Relaxed structures from a DFT study of V on Ge's site at the extrinsic stacking fault on (111) in Ge (Fd-3m)

They can include metastable forms, forms that only their symmetry keeps from distorting, and reference structures, such as a clean host or a free molecule. Many lattices were held, and may come from another functional. Learned potentials proposed many of the starting structures, and made any amorphous part.

A periodic cell with the fault and a point defect at one site (167 Ge and 1 V atoms, charge +1, net moment 2.9 μB), relaxed in r2SCAN:
168
Lattice="12.0491 -6.9566 0 0 13.9131 0 0 0 22.9983" pbc="T T T"
Ge 10.041 -3.476 2.434
Ge 0.003 0.001 2.438
Ge 4.018 0.004 2.439
Ge 8.033 0.001 2.437
Ge 2.014 3.476 2.439
Ge 6.023 3.476 2.44
Ge 10.045 3.481 2.433
Ge -0.001 6.958 2.434
Ge 4.019 6.955 2.437
Ge 8.038 6.958 2.433
Ge 2.011 10.432 2.434
Ge 6.026 10.432 2.434
Ge 8.034 -4.637 3.257
Ge 12.047 -4.634 3.255
Ge 6.024 -1.164 3.254
Ge 10.041 -1.158 3.259
Ge 4.018 2.319 3.279
Ge 8.037 2.323 3.254
Ge 2.005 5.798 3.254
Ge 6.031 5.798 3.254
Ge 10.044 5.798 3.259
Ge 0.002 9.276 3.257
Ge 4.018 9.273 3.259
Ge 2.011 12.749 3.255
Ge 8.036 -4.637 5.713
Ge 2.012 -1.162 5.706
Ge 6.028 -1.162 5.705
Ge 10.045 -1.158 5.715
Ge 0 2.323 5.706
Ge 4.019 2.32 5.739
Ge 8.04 2.323 5.705
Ge 2.008 5.801 5.705
Ge 6.032 5.8 5.705
Ge 10.043 5.798 5.714
Ge 0.003 9.277 5.713
Ge 4.02 9.278 5.715
Ge 10.042 -5.796 6.542
Ge 4.018 -2.317 6.545
Ge 8.035 -2.32 6.542
Ge 1.987 1.147 6.548
Ge 6.049 1.147 6.545
Ge 10.043 1.161 6.542
Ge 0.003 4.638 6.545
Ge 8.034 4.638 6.545
Ge 4.018 4.665 6.546
Ge 2.009 8.118 6.541
Ge 6.027 8.117 6.542
Ge 0.001 11.594 6.542
Ge 4.016 -2.312 9.022
Ge 8.044 -2.332 9.016
Ge 1.98 1.143 9.008
Ge 6.058 1.143 9.004
Ge 10.058 1.157 9.017
Ge 0.006 4.634 9.022
Ge 8.027 4.634 9.022
Ge 12.039 4.625 9.016
Ge 4.019 4.674 9.004
Ge 2.003 8.131 9.016
Ge 6.031 8.131 9.017
Ge 10.025 8.113 9.016
Ge 12.038 -4.652 9.833
Ge 8.037 -4.634 9.844
Ge 6.048 -1.161 9.834
Ge 10.049 -1.159 9.84
V 4.02 2.319 9.782
Ge 8.05 2.306 9.834
Ge 2.019 5.818 9.834
Ge 6.022 5.818 9.834
Ge 10.039 5.796 9.839
Ge 0.005 9.277 9.843
Ge 4.021 9.282 9.84
Ge 1.99 12.75 9.833
Ge 2.015 -1.158 12.287
Ge 6.014 -1.157 12.288
Ge 10.037 -1.16 12.292
Ge 0.006 2.323 12.287
Ge 4.014 2.316 12.258
Ge 8.022 2.324 12.289
Ge 12.047 2.317 12.293
Ge 2.006 5.786 12.288
Ge 6.024 5.784 12.289
Ge 10.041 5.796 12.291
Ge 4.015 9.271 12.292
Ge 8.031 9.273 12.293
Ge 6.027 -3.472 13.117
Ge 10.048 -3.479 13.117
Ge 0.007 0.004 13.115
Ge 4.019 0.02 13.133
Ge 8.032 0.005 13.115
Ge 2.028 3.469 13.133
Ge 6.007 3.468 13.134
Ge 10.039 3.477 13.117
Ge 0.008 6.955 13.117
Ge 4.021 6.952 13.115
Ge 8.031 6.954 13.117
Ge 2.012 10.44 13.117
Ge 6.025 -3.48 15.592
Ge 10.041 -3.479 15.592
Ge 0.001 -0.001 15.59
Ge 4.016 -0.01 15.601
Ge 8.032 -0.001 15.591
Ge 2.001 3.481 15.6
Ge 6.032 3.481 15.602
Ge 10.041 3.476 15.592
Ge 0 6.955 15.592
Ge 4.017 6.954 15.591
Ge 8.033 6.956 15.592
Ge 2.009 10.433 15.592
Ge 12.042 -4.643 16.428
Ge 6.023 -1.165 16.428
Ge 10.036 -1.162 16.422
Ge 4.012 2.315 16.418
Ge 8.031 2.314 16.429
Ge 12.046 2.315 16.422
Ge 2.004 5.796 16.428
Ge 6.021 5.796 16.429
Ge 10.037 5.793 16.422
Ge 4.013 9.27 16.422
Ge 8.029 9.272 16.422
Ge 2.002 12.748 16.428
Ge 8.033 -4.639 18.877
Ge 6.026 -1.162 18.88
Ge 10.042 -1.161 18.877
Ge -0.001 2.316 18.88
Ge 4.016 2.317 18.872
Ge 8.034 2.316 18.881
Ge 2.008 5.797 18.88
Ge 6.024 5.797 18.881
Ge 10.041 5.795 18.877
Ge 0 9.273 18.877
Ge 4.017 9.274 18.877
Ge 2.006 12.751 18.88
Ge 8.032 -2.322 19.702
Ge 12.048 -2.322 19.701
Ge 2.007 1.157 19.701
Ge 6.021 1.157 19.701
Ge 10.04 1.156 19.702
Ge 4.014 4.633 19.701
Ge 8.03 4.635 19.701
Ge 12.046 4.634 19.702
Ge 2.007 8.114 19.702
Ge 6.023 8.114 19.702
Ge 10.038 8.112 19.702
Ge 4.015 11.592 19.701
Ge 10.042 -5.798 22.156
Ge 4.017 -2.32 22.157
Ge 8.033 -2.319 22.156
Ge 2.009 1.158 22.157
Ge 6.024 1.158 22.157
Ge 10.041 1.158 22.156
Ge 0.001 4.636 22.157
Ge 4.017 4.636 22.157
Ge 8.033 4.636 22.157
Ge 2.009 8.114 22.156
Ge 6.025 8.114 22.156
Ge 0.001 11.593 22.156
Ge 10.04 -3.479 22.977
Ge 0 -0.001 22.98
Ge 4.016 -0.001 22.981
Ge 8.032 -0.001 22.98
Ge 12.048 -0.001 22.977
Ge 2.009 3.476 22.981
Ge 6.024 3.476 22.982
Ge 10.042 3.478 22.977
Ge 4.017 6.954 22.98
Ge 8.034 6.955 22.977
Ge 2.009 10.432 22.977
Ge 6.024 10.432 22.977

A periodic cell with the fault and a point defect at one site (167 Ge and 1 V atoms, charge +1, net moment 2.8 μB), relaxed in r2SCAN:
168
Lattice="12.0491 -6.9566 0 0 13.9131 0 0 0 22.9983" pbc="T T T"
Ge 6.024 -3.476 2.441
Ge 10.036 -3.474 2.423
Ge 0.004 0.001 2.434
Ge 4.017 0.001 2.435
Ge 8.032 0.001 2.44
Ge 2.01 3.477 2.435
Ge 6.034 3.483 2.424
Ge 10.045 3.481 2.44
Ge 0.003 6.954 2.44
Ge 4.017 6.954 2.44
Ge 8.038 6.957 2.44
Ge 2.01 10.427 2.423
Ge 12.038 -4.631 3.243
Ge 4.029 2.325 3.243
Ge 2.009 12.739 3.243
Ge 8.033 -4.636 3.259
Ge 6.022 -1.158 3.266
Ge 10.039 -1.16 3.258
Ge 8.035 2.321 3.258
Ge 2.009 5.793 3.266
Ge 6.028 5.797 3.259
Ge 10.046 5.799 3.266
Ge 0.002 9.273 3.259
Ge 4.016 9.273 3.259
Ge 8.041 -4.637 5.714
Ge 6.022 -1.155 5.723
Ge 10.047 -1.161 5.714
Ge 2.012 -1.144 5.691
Ge 0.016 2.312 5.691
Ge 4.009 2.314 5.691
Ge 8.034 2.319 5.714
Ge 2.012 5.791 5.723
Ge 6.026 5.797 5.715
Ge 10.05 5.801 5.723
Ge 0.005 9.28 5.714
Ge 4.019 9.28 5.714
Ge 10.05 -5.789 6.544
Ge 8.032 -2.318 6.539
Ge 12.047 -2.33 6.544
Ge 2.012 1.161 6.539
Ge 6.02 1.168 6.544
Ge 10.044 1.159 6.538
Ge 4.023 4.628 6.544
Ge 8.036 4.639 6.539
Ge 2.01 8.113 6.539
Ge 6.027 8.117 6.538
Ge 0.013 11.596 6.544
Ge 4.007 11.596 6.544
Ge 10.032 -5.78 9.023
Ge 8.03 -2.318 9.014
Ge 12.031 -2.317 9.021
V 2.005 1.158 9.024
Ge 6.035 1.176 9.022
Ge 10.04 1.158 9.012
Ge 4.037 4.636 9.022
Ge 8.038 4.64 9.014
Ge 2.008 8.111 9.014
Ge 6.023 8.114 9.012
Ge 0.011 11.576 9.023
Ge 4.01 11.576 9.021
Ge 12.035 -4.625 9.847
Ge 6.023 -1.154 9.831
Ge 10.035 -1.147 9.839
Ge 4.032 2.327 9.844
Ge 8.05 2.324 9.838
Ge 2.014 5.791 9.831
Ge 6.039 5.808 9.838
Ge 10.052 5.802 9.83
Ge -0.001 9.262 9.839
Ge 4.025 9.263 9.839
Ge 8.022 9.28 9.839
Ge 2.014 12.734 9.846
Ge 12.025 -4.627 12.288
Ge 6.017 -1.159 12.284
Ge 10.035 -1.161 12.29
Ge 4.037 2.33 12.287
Ge 8.032 2.319 12.289
Ge 2.005 5.788 12.284
Ge 6.026 5.795 12.289
Ge 10.044 5.798 12.283
Ge -0.001 9.27 12.289
Ge 4.013 9.27 12.29
Ge 8.029 9.275 12.289
Ge 2.007 12.726 12.288
Ge 6.024 -3.476 13.118
Ge 10.032 -3.471 13.139
Ge 0.01 0.004 13.112
Ge 4.011 0.006 13.113
Ge 8.031 0.002 13.117
Ge 2.012 3.469 13.113
Ge 6.038 3.485 13.139
Ge 10.046 3.481 13.118
Ge 0.003 6.953 13.118
Ge 4.018 6.952 13.117
Ge 8.039 6.958 13.118
Ge 2.011 10.423 13.139
Ge 10.032 -3.474 15.606
Ge 0.002 0 15.585
Ge 4.015 0 15.585
Ge 8.031 0.001 15.592
Ge 2.008 3.476 15.586
Ge 6.034 3.483 15.606
Ge 10.043 3.478 15.592
Ge -0.001 6.954 15.592
Ge 4.017 6.954 15.592
Ge 8.034 6.957 15.592
Ge 2.008 10.424 15.606
Ge 6.023 10.434 15.592
Ge 12.044 -4.64 16.421
Ge 6.018 -1.16 16.42
Ge 10.035 -1.157 16.429
Ge 4.014 2.317 16.421
Ge 8.035 2.315 16.429
Ge 12.042 2.312 16.429
Ge 2.005 5.791 16.42
Ge 6.023 5.799 16.429
Ge 10.04 5.796 16.42
Ge 4.017 9.268 16.429
Ge 8.024 9.272 16.429
Ge 2.005 12.749 16.421
Ge 2.008 -1.16 18.875
Ge 6.022 -1.159 18.873
Ge 10.04 -1.157 18.882
Ge 0 2.318 18.875
Ge 4.016 2.318 18.875
Ge 8.035 2.317 18.882
Ge 12.046 2.316 18.882
Ge 2.008 5.794 18.873
Ge 6.025 5.799 18.882
Ge 10.043 5.798 18.873
Ge 4.018 9.273 18.882
Ge 8.029 9.274 18.882
Ge 8.027 -2.319 19.697
Ge 12.047 -2.321 19.699
Ge 2.006 1.158 19.7
Ge 6.022 1.158 19.699
Ge 10.039 1.158 19.71
Ge 4.014 4.636 19.699
Ge 8.034 4.638 19.698
Ge 12.047 4.636 19.699
Ge 2.006 8.111 19.697
Ge 6.022 8.114 19.71
Ge 10.039 8.114 19.699
Ge 4.014 11.592 19.699
Ge 10.041 -5.797 22.154
Ge 4.016 -2.32 22.154
Ge 8.028 -2.317 22.151
Ge 2.009 1.159 22.156
Ge 6.025 1.159 22.154
Ge 10.041 1.159 22.164
Ge 0 4.637 22.154
Ge 4.017 4.637 22.154
Ge 8.038 4.64 22.152
Ge 2.008 8.11 22.151
Ge 6.025 8.115 22.164
Ge 0.001 11.593 22.154
Ge 6.022 -3.478 22.982
Ge 10.034 -3.476 22.969
Ge 4.017 -0.002 22.978
Ge 8.03 -0.001 22.982
Ge 2.007 3.479 22.978
Ge 6.03 3.481 22.97
Ge 10.042 3.479 22.982
Ge 0 6.953 22.982
Ge 4.015 6.953 22.982
Ge 8.034 6.956 22.982
Ge 12.047 6.955 22.978
Ge 2.007 10.427 22.969

A periodic cell with the fault and a point defect at one site (167 Ge and 1 V atoms, charge +1, net moment 3 μB), relaxed in r2SCAN:
168
Lattice="12.0491 -6.9566 0 0 13.9131 0 0 0 22.9983" pbc="T T T"
Ge 6.022 -3.475 2.439
Ge 10.031 -3.472 2.417
Ge 0.007 0.004 2.443
Ge 4.01 0.005 2.442
Ge 8.029 0.001 2.439
Ge 2.009 3.47 2.442
Ge 6.035 3.484 2.418
Ge 10.044 3.482 2.44
Ge 0.002 6.953 2.439
Ge 4.015 6.952 2.439
Ge 8.038 6.957 2.44
Ge 2.009 10.423 2.417
Ge 8.032 -4.635 3.258
Ge 12.028 -4.625 3.257
Ge 6.019 -1.156 3.265
Ge 10.039 -1.159 3.257
Ge 4.038 2.331 3.26
Ge 8.035 2.321 3.258
Ge 2.009 5.791 3.265
Ge 6.028 5.797 3.258
Ge 10.047 5.801 3.266
Ge 0.002 9.273 3.258
Ge 4.016 9.273 3.257
Ge 2.009 12.728 3.257
Ge 12.032 -4.625 5.703
Ge 6.021 -1.154 5.722
Ge 10.034 -1.148 5.714
Ge 4.034 2.328 5.707
Ge 8.049 2.324 5.714
Ge 12.047 2.305 5.714
Ge 2.012 5.791 5.722
Ge 6.037 5.808 5.714
Ge 10.05 5.802 5.723
Ge 4.024 9.262 5.714
Ge 8.021 9.28 5.714
Ge 2.011 12.732 5.703
Ge 10.032 -5.781 6.529
Ge 8.03 -2.317 6.538
Ge 12.032 -2.317 6.53
V 2.006 1.157 6.52
Ge 6.036 1.176 6.53
Ge 10.041 1.158 6.541
Ge 4.037 4.638 6.53
Ge 8.039 4.64 6.538
Ge 2.009 8.112 6.538
Ge 6.025 8.116 6.541
Ge 0.011 11.577 6.529
Ge 4.01 11.578 6.53
Ge 10.051 -5.789 9.008
Ge 8.032 -2.318 9.013
Ge 12.047 -2.33 9.008
Ge 2.013 1.161 9.006
Ge 6.019 1.168 9.009
Ge 10.044 1.159 9.015
Ge 4.022 4.627 9.009
Ge 8.036 4.639 9.013
Ge 2.01 8.113 9.013
Ge 6.027 8.116 9.015
Ge 0.014 11.597 9.008
Ge 4.007 11.596 9.008
Ge 8.043 -4.636 9.839
Ge 6.025 -1.154 9.831
Ge 10.05 -1.16 9.839
Ge 8.035 2.32 9.839
Ge 2.014 5.792 9.831
Ge 6.028 5.797 9.839
Ge 10.052 5.802 9.831
Ge 0.008 9.281 9.839
Ge 4.021 9.281 9.839
Ge 2.014 -1.141 9.86
Ge 0.02 2.313 9.86
Ge 4.01 2.314 9.861
Ge 8.03 -4.638 12.29
Ge 12.035 -4.633 12.302
Ge 6.019 -1.16 12.284
Ge 10.037 -1.162 12.29
Ge 4.027 2.324 12.303
Ge 8.032 2.319 12.29
Ge 2.006 5.791 12.284
Ge 6.026 5.794 12.29
Ge 10.043 5.797 12.283
Ge 0 9.271 12.29
Ge 4.013 9.271 12.29
Ge 2.006 12.737 12.302
Ge 6.026 -3.476 13.117
Ge 10.038 -3.473 13.133
Ge 0.006 0.002 13.12
Ge 4.018 0.002 13.12
Ge 8.034 0.002 13.117
Ge 2.012 3.477 13.12
Ge 6.035 3.483 13.134
Ge 10.047 3.481 13.117
Ge 0.004 6.955 13.117
Ge 4.02 6.954 13.117
Ge 8.039 6.959 13.117
Ge 2.012 10.427 13.133
Ge 6.024 -3.479 15.592
Ge 10.036 -3.476 15.603
Ge 0 -0.001 15.592
Ge 4.018 -0.001 15.592
Ge 8.032 0 15.592
Ge 2.009 3.479 15.592
Ge 6.031 3.481 15.604
Ge 10.043 3.478 15.592
Ge 0 6.955 15.592
Ge 4.017 6.955 15.592
Ge 8.034 6.957 15.592
Ge 2.009 10.428 15.603
Ge 12.045 -4.64 16.424
Ge 6.021 -1.162 16.422
Ge 10.037 -1.159 16.427
Ge 4.014 2.316 16.423
Ge 8.033 2.315 16.427
Ge 12.044 2.314 16.427
Ge 2.005 5.794 16.422
Ge 6.023 5.798 16.427
Ge 10.038 5.795 16.423
Ge 4.016 9.27 16.427
Ge 8.026 9.272 16.427
Ge 2.005 12.75 16.424
Ge 2.007 -1.16 18.878
Ge 6.022 -1.159 18.874
Ge 10.04 -1.158 18.88
Ge 0 2.318 18.878
Ge 4.015 2.318 18.877
Ge 8.034 2.318 18.88
Ge 12.047 2.316 18.881
Ge 2.007 5.794 18.874
Ge 6.024 5.798 18.88
Ge 10.042 5.798 18.875
Ge 4.017 9.273 18.88
Ge 8.03 9.274 18.881
Ge 8.027 -2.318 19.696
Ge 12.047 -2.32 19.7
Ge 2.006 1.158 19.704
Ge 6.022 1.158 19.7
Ge 10.039 1.158 19.707
Ge 4.014 4.636 19.7
Ge 8.034 4.638 19.697
Ge 12.047 4.636 19.701
Ge 2.006 8.11 19.696
Ge 6.022 8.114 19.707
Ge 10.039 8.115 19.701
Ge 4.014 11.593 19.7
Ge 8.024 -2.315 22.149
Ge 8.04 4.642 22.15
Ge 2.007 8.107 22.149
Ge 10.042 -5.797 22.156
Ge 4.014 -2.318 22.155
Ge 2.008 1.159 22.16
Ge 6.022 1.16 22.155
Ge 10.04 1.159 22.162
Ge 0 4.635 22.155
Ge 4.015 4.635 22.155
Ge 6.024 8.115 22.162
Ge 0 11.595 22.156
Ge 6.021 -3.478 22.981
Ge 10.031 -3.473 22.965
Ge -0.001 0 22.986
Ge 4.015 -0.001 22.985
Ge 8.029 0.001 22.981
Ge 2.007 3.478 22.985
Ge 6.032 3.482 22.967
Ge 10.042 3.479 22.982
Ge -0.001 6.953 22.981
Ge 4.016 6.953 22.981
Ge 8.034 6.957 22.982
Ge 2.007 10.424 22.965

A periodic cell with the fault and a point defect at one site (167 Ge and 1 V atoms, charge +1, net moment 3 μB), relaxed in r2SCAN:
168
Lattice="12.0491 -6.9566 0 0 13.9131 0 0 0 22.9983" pbc="T T T"
Ge 6.025 -3.473 2.438
Ge 10.047 -3.479 2.438
Ge 0.005 0.002 2.442
Ge 4.017 0.018 2.422
Ge 8.03 0.003 2.442
Ge 2.025 3.469 2.422
Ge 6.008 3.468 2.424
Ge 10.038 3.477 2.439
Ge 0.005 6.953 2.438
Ge 4.018 6.952 2.442
Ge 8.031 6.953 2.439
Ge 2.011 10.439 2.438
Ge 8.034 -4.638 3.252
Ge 2.017 -1.156 3.258
Ge 6.017 -1.156 3.259
Ge 10.04 -1.158 3.257
Ge 0.008 2.324 3.258
Ge 4.016 2.318 3.283
Ge 8.026 2.324 3.259
Ge 2.008 5.788 3.259
Ge 6.027 5.788 3.259
Ge 10.044 5.798 3.257
Ge 0.001 9.275 3.252
Ge 4.018 9.273 3.257
Ge 12.037 -4.652 5.717
Ge 8.036 -4.635 5.707
Ge 6.047 -1.16 5.719
Ge 10.049 -1.16 5.713
Ge 8.05 2.306 5.718
Ge 2.02 5.816 5.719
Ge 6.023 5.818 5.718
Ge 10.04 5.795 5.713
Ge 0.005 9.276 5.707
Ge 4.021 9.281 5.713
Ge 1.991 12.749 5.717
V 4.016 2.319 5.759
Ge 4.018 -2.311 6.53
Ge 8.044 -2.332 6.536
Ge 1.979 1.142 6.541
Ge 6.055 1.147 6.545
Ge 10.059 1.157 6.535
Ge 0.008 4.634 6.53
Ge 8.028 4.634 6.53
Ge 12.04 4.625 6.535
Ge 4.021 4.67 6.545
Ge 2.004 8.131 6.536
Ge 6.033 8.132 6.535
Ge 10.026 8.113 6.535
Ge 10.041 -5.798 9.009
Ge 4.017 -2.318 9.007
Ge 8.034 -2.321 9.01
Ge 1.986 1.146 9.001
Ge 6.047 1.147 9.004
Ge 10.043 1.16 9.01
Ge 0.002 4.637 9.007
Ge 8.033 4.637 9.007
Ge 4.018 4.663 9.005
Ge 2.008 8.117 9.01
Ge 6.027 8.116 9.01
Ge 0 11.593 9.01
Ge 8.038 -4.636 9.841
Ge 2.013 -1.161 9.846
Ge 6.029 -1.161 9.847
Ge 10.046 -1.158 9.838
Ge 0.002 2.323 9.846
Ge 4.02 2.32 9.813
Ge 8.04 2.323 9.846
Ge 2.009 5.8 9.847
Ge 6.033 5.8 9.847
Ge 10.044 5.798 9.839
Ge 0.004 9.278 9.841
Ge 4.021 9.278 9.838
Ge 12.043 -4.636 12.292
Ge 6.02 -1.166 12.293
Ge 10.037 -1.16 12.289
Ge 4.014 2.317 12.268
Ge 8.034 2.321 12.293
Ge 12.047 2.317 12.291
Ge 2.001 5.796 12.293
Ge 6.028 5.797 12.293
Ge 10.04 5.796 12.289
Ge 4.014 9.272 12.289
Ge 8.031 9.274 12.291
Ge 2.007 12.747 12.292
Ge 10.041 -3.475 13.123
Ge 0.004 0.002 13.117
Ge 4.019 0.005 13.117
Ge 8.033 0.002 13.117
Ge 12.048 0.003 13.123
Ge 2.014 3.477 13.117
Ge 6.023 3.477 13.117
Ge 10.046 3.482 13.124
Ge 4.019 6.955 13.117
Ge 8.039 6.959 13.124
Ge 2.012 10.432 13.124
Ge 6.027 10.432 13.123
Ge 10.039 -3.476 15.596
Ge 0.002 0.001 15.591
Ge 4.017 0.001 15.591
Ge 8.031 0.002 15.59
Ge 12.047 0.001 15.596
Ge 2.009 3.478 15.591
Ge 6.024 3.478 15.591
Ge 10.044 3.481 15.597
Ge 4.017 6.955 15.59
Ge 8.036 6.958 15.597
Ge 2.009 10.432 15.596
Ge 6.024 10.432 15.596
Ge 12.046 -4.639 16.422
Ge 6.021 -1.162 16.422
Ge 10.034 -1.159 16.424
Ge 4.013 2.317 16.424
Ge 8.03 2.318 16.422
Ge 12.046 2.317 16.427
Ge 2.004 5.795 16.422
Ge 6.022 5.795 16.422
Ge 10.042 5.798 16.425
Ge 4.013 9.27 16.424
Ge 8.03 9.274 16.427
Ge 2.005 12.752 16.422
Ge 8.033 -4.637 18.881
Ge 2.008 -1.159 18.876
Ge 6.024 -1.16 18.876
Ge 10.037 -1.156 18.875
Ge 0 2.319 18.876
Ge 4.017 2.319 18.878
Ge 8.033 2.32 18.876
Ge 2.008 5.797 18.876
Ge 6.025 5.797 18.876
Ge 10.045 5.8 18.877
Ge 0 9.276 18.881
Ge 4.017 9.271 18.875
Ge 10.04 -5.797 19.704
Ge 8.029 -2.319 19.703
Ge 12.043 -2.317 19.694
Ge 2.005 1.158 19.702
Ge 6.023 1.158 19.702
Ge 10.038 1.16 19.703
Ge 4.014 4.638 19.702
Ge 8.035 4.639 19.695
Ge 2.006 8.114 19.703
Ge 6.023 8.113 19.703
Ge -0.001 11.594 19.704
Ge 4.014 11.588 19.694
Ge 12.044 -2.316 22.147
Ge 8.038 4.641 22.148
Ge 4.017 11.588 22.147
Ge 10.043 -5.796 22.159
Ge 8.031 -2.318 22.158
Ge 2.01 1.16 22.157
Ge 6.023 1.16 22.157
Ge 10.039 1.161 22.159
Ge 4.016 4.636 22.157
Ge 2.008 8.114 22.158
Ge 6.025 8.114 22.159
Ge 0.002 11.595 22.159
Ge 10.039 -3.477 22.979
Ge 0.001 0 22.984
Ge 4.015 -0.012 22.97
Ge 8.03 0 22.983
Ge 12.046 -0.001 22.979
Ge 1.997 3.483 22.97
Ge 6.033 3.483 22.971
Ge 10.041 3.48 22.98
Ge 4.015 6.954 22.983
Ge 8.034 6.956 22.98
Ge 2.009 10.433 22.98
Ge 6.022 10.432 22.98

A periodic cell with the fault and a point defect at one site (167 Ge and 1 V atoms, charge +1, net moment 3 μB), relaxed in r2SCAN:
168
Lattice="12.0491 -6.9566 0 0 13.9131 0 0 0 22.9983" pbc="T T T"
Ge 6.032 -3.48 2.436
Ge 10.052 -3.461 2.444
Ge 4.029 -0.014 2.444
Ge 8.036 0.001 2.433
Ge 2.003 3.496 2.444
Ge 6.022 3.476 2.435
Ge 10.024 3.477 2.444
Ge 8.023 6.942 2.443
Ge 0.003 6.963 2.436
Ge 4.019 6.958 2.433
Ge 2.029 10.435 2.444
V 0.001 0 2.459
Ge 8.041 -4.641 3.248
Ge 4.012 2.316 3.248
Ge 0.002 9.284 3.249
Ge 2.028 -1.168 3.261
Ge 6.04 -1.162 3.253
Ge 10.038 -1.145 3.253
Ge 0.003 2.34 3.261
Ge 8.024 2.309 3.253
Ge 2.014 5.811 3.253
Ge 6.012 5.794 3.253
Ge 10.022 5.786 3.26
Ge 4.027 9.265 3.253
Ge 8.041 -4.639 5.705
Ge 2.033 -1.17 5.706
Ge 6.029 -1.16 5.709
Ge 10.046 -1.156 5.709
Ge 0.004 2.344 5.707
Ge 4.015 2.318 5.705
Ge 8.034 2.32 5.709
Ge 2.011 5.8 5.709
Ge 6.027 5.797 5.709
Ge 10.024 5.787 5.705
Ge 0.004 9.283 5.705
Ge 4.022 9.277 5.709
Ge 10.05 -5.801 6.532
Ge 8.036 -2.321 6.537
Ge 2.003 1.156 6.531
Ge 6.023 1.159 6.537
Ge 10.043 1.163 6.536
Ge 4.016 4.636 6.537
Ge 2.009 8.119 6.537
Ge 6.029 8.116 6.536
Ge 0.001 11.603 6.532
Ge 4.027 -2.324 6.556
Ge 0.001 4.649 6.556
Ge 8.024 4.632 6.556
Ge 10.043 -5.798 9.006
Ge 4.025 -2.324 9.024
Ge 8.035 -2.32 9.012
Ge 2.009 1.159 9.005
Ge 6.024 1.159 9.011
Ge 10.042 1.16 9.011
Ge 0.001 4.646 9.024
Ge 4.016 4.637 9.011
Ge 8.026 4.633 9.023
Ge 2.009 8.117 9.012
Ge 6.027 8.115 9.011
Ge 0.001 11.595 9.006
Ge 8.04 -4.637 9.841
Ge 2.014 -1.158 9.84
Ge 6.034 -1.156 9.846
Ge 10.043 -1.154 9.846
Ge 0.005 2.322 9.84
Ge 4.019 2.32 9.841
Ge 8.037 2.316 9.846
Ge 2.017 5.802 9.846
Ge 6.026 5.801 9.846
Ge 10.045 5.798 9.84
Ge 0.005 9.28 9.841
Ge 4.023 9.273 9.846
Ge 12.047 -4.64 12.289
Ge 6.024 -1.159 12.293
Ge 10.036 -1.161 12.293
Ge 4.015 2.317 12.29
Ge 8.032 2.314 12.293
Ge 12.047 2.317 12.29
Ge 2.009 5.796 12.293
Ge 6.021 5.797 12.293
Ge 10.039 5.795 12.289
Ge 4.014 9.271 12.293
Ge 8.031 9.273 12.29
Ge 2.006 12.752 12.289
Ge 6.026 -3.477 13.118
Ge 10.044 -3.478 13.12
Ge 0.003 0.001 13.12
Ge 4.019 0 13.12
Ge 8.035 0.001 13.127
Ge 2.011 3.478 13.12
Ge 6.029 3.48 13.118
Ge 10.044 3.479 13.121
Ge 0.002 6.955 13.118
Ge 4.019 6.957 13.127
Ge 8.036 6.957 13.121
Ge 2.011 10.436 13.12
Ge 6.021 -3.477 15.59
Ge 10.041 -3.479 15.594
Ge 0 -0.001 15.595
Ge 4.017 0 15.594
Ge 8.033 0 15.6
Ge 2.009 3.477 15.594
Ge 6.028 3.48 15.59
Ge 10.041 3.477 15.595
Ge 0 6.952 15.59
Ge 4.017 6.956 15.6
Ge 8.033 6.956 15.595
Ge 2.008 10.434 15.594
Ge 12.047 -4.639 16.425
Ge 6.021 -1.162 16.426
Ge 10.039 -1.163 16.426
Ge 4.019 2.319 16.417
Ge 8.031 2.318 16.426
Ge 12.046 2.311 16.417
Ge 2.005 5.794 16.426
Ge 6.023 5.795 16.426
Ge 10.038 5.795 16.426
Ge 4.013 9.274 16.426
Ge 8.025 9.276 16.417
Ge 2.006 12.751 16.425
Ge 8.026 -4.635 18.868
Ge 2.006 -1.16 18.879
Ge 6.022 -1.16 18.88
Ge 10.041 -1.161 18.88
Ge -0.001 2.317 18.879
Ge 4.022 2.322 18.868
Ge 8.033 2.32 18.881
Ge 2.007 5.795 18.88
Ge 6.026 5.796 18.881
Ge 10.042 5.797 18.879
Ge 0 9.267 18.868
Ge 4.016 9.276 18.88
Ge 8.03 -2.321 19.701
Ge 12.047 -2.323 19.705
Ge 2.018 1.164 19.69
Ge 6.023 1.159 19.701
Ge 10.04 1.157 19.701
Ge 4.016 4.636 19.701
Ge 8.033 4.637 19.706
Ge 12.047 4.623 19.691
Ge 2.006 8.113 19.701
Ge 6.022 8.116 19.701
Ge 10.028 8.121 19.691
Ge 4.012 11.594 19.705
Ge 10.054 -5.805 22.14
Ge 1.994 1.151 22.139
Ge 0 11.608 22.14
Ge 4.012 -2.317 22.161
Ge 8.037 -2.323 22.158
Ge 6.019 1.157 22.158
Ge 10.042 1.164 22.159
Ge 0 4.632 22.162
Ge 4.012 4.634 22.159
Ge 8.037 4.639 22.162
Ge 2.008 8.121 22.159
Ge 6.03 8.113 22.159
Ge 6.023 -3.478 22.977
Ge 10.04 -3.488 22.982
Ge 4.008 0.004 22.982
Ge 8.032 -0.001 22.975
Ge 2.008 3.468 22.982
Ge 6.026 3.478 22.977
Ge 10.048 3.482 22.982
Ge 0 6.954 22.977
Ge 4.016 6.956 22.975
Ge 8.04 6.961 22.981
Ge 2 10.438 22.982
Ge -0.001 13.912 22.986
